Relaxed point defects in PtAs (P-3m1)

Each is one defect in a periodic cell, named by the atoms that it adds and removes. Nearby atoms may have rearranged, and its site needn't be the most stable one. Unless it was free, the lattice is the bulk crystal's, which may come from another functional.

One interstitial N atom (As36NPt36), relaxed in r2SCAN with the lattice free:
73
Lattice="-5.7614 -9.9868 0.0081 -5.7614 9.9868 -0.0081 0 -26.6215 -12.2469" pbc="T T T"
Pt -5.76 -34.301 -11.574
Pt -9.553 -27.769 -11.507
Pt -1.966 -27.769 -11.507
Pt -7.679 -31.058 -11.419
Pt -3.841 -31.058 -11.419
Pt -5.76 -27.728 -11.409
Pt -7.687 -24.404 -11.422
Pt -3.833 -24.404 -11.422
Pt -5.76 -21.08 -11.43
As -5.76 -16.617 -10.805
As -5.76 -29.95 -10.454
As -7.691 -26.616 -10.453
As -3.829 -26.616 -10.453
As -9.607 -23.294 -10.471
As -5.76 -23.297 -10.463
As -1.913 -23.294 -10.471
As -7.673 -19.968 -10.466
As -3.847 -19.968 -10.466
N -5.76 -16.05 -9.181
As -5.76 -23.305 -7.919
As -7.69 -19.968 -7.926
As -3.83 -19.968 -7.926
As -9.603 -16.65 -7.914
As -1.917 -16.65 -7.914
As -7.678 -13.329 -7.918
As -3.841 -13.329 -7.918
As -5.76 -9.994 -7.924
As -5.76 -16.639 -7.561
Pt -9.601 -12.204 -6.969
Pt -5.76 -12.217 -6.962
Pt -1.918 -12.204 -6.969
Pt -7.677 -8.879 -6.962
Pt -3.843 -8.879 -6.962
Pt -5.76 -5.544 -6.961
Pt -5.76 -18.93 -6.888
Pt -7.755 -15.51 -6.828
Pt -3.765 -15.51 -6.828
Pt -5.76 -21.105 -5.269
Pt -7.682 -11.1 -5.305
Pt -3.838 -11.1 -5.305
Pt -5.76 -7.762 -5.311
Pt -7.692 -17.766 -5.244
Pt -3.828 -17.766 -5.244
Pt -9.64 -14.395 -5.247
Pt -5.76 -14.422 -5.25
Pt -1.88 -14.395 -5.247
As -5.76 -9.983 -4.362
As -5.76 -16.652 -4.265
As -7.688 -13.304 -4.318
As -3.832 -13.304 -4.318
As -9.598 -10.001 -4.326
As -1.922 -10.001 -4.326
As -7.666 -6.646 -4.328
As -3.853 -6.646 -4.328
As -5.76 -3.307 -4.31
As -5.76 -10 -1.855
As -7.683 -6.645 -1.814
As -3.837 -6.645 -1.814
As -9.585 -3.339 -1.806
As -5.76 -3.309 -1.829
As -1.935 -3.339 -1.806
As -7.667 -0.006 -1.812
As -3.852 -0.006 -1.812
As -5.76 3.327 -1.777
Pt -5.76 -5.493 -0.896
Pt -7.652 -2.232 -0.863
Pt -3.868 -2.232 -0.863
Pt -9.593 1.11 -0.889
Pt -1.927 1.11 -0.889
Pt -5.76 7.746 -0.891
Pt -5.76 1.104 -0.832
Pt -7.685 4.437 -0.834
Pt -3.835 4.437 -0.834
